Relaxed point defects in Cs2Pd2Pt (R-3m)

Each is one defect in a periodic cell, named by the atoms that it adds and removes. Nearby atoms may have rearranged, and its site needn't be the most stable one. Unless it was free, the lattice is the bulk crystal's, which may come from another functional.

One interstitial H atom (Cs6HPd6Pt3), relaxed in r2SCAN with the lattice free:
16
Lattice="0.009 7.9785 0.0554 -6.9105 3.9816 -0.0582 -6.7727 1.4007 11.3498" pbc="T T T"
Pt -2.42 4.013 0.04
Pt -4.721 8.019 0.036
Pt -0.089 0.095 0.113
Pd -7.027 6.695 0.226
Pd -4.708 2.695 0.27
Pd -2.471 6.677 0.353
H -0.811 6.752 0.957
Cs -2.351 1.233 2.842
Cs -4.623 5.15 2.837
Cs -6.793 8.93 2.956
Cs -6.82 4.175 8.566
Cs -9.073 8.129 8.64
Cs -11.416 12.113 8.615
Pd -11.487 6.753 11.107
Pd -9.183 10.75 11.172
Pd -6.874 6.745 11.265
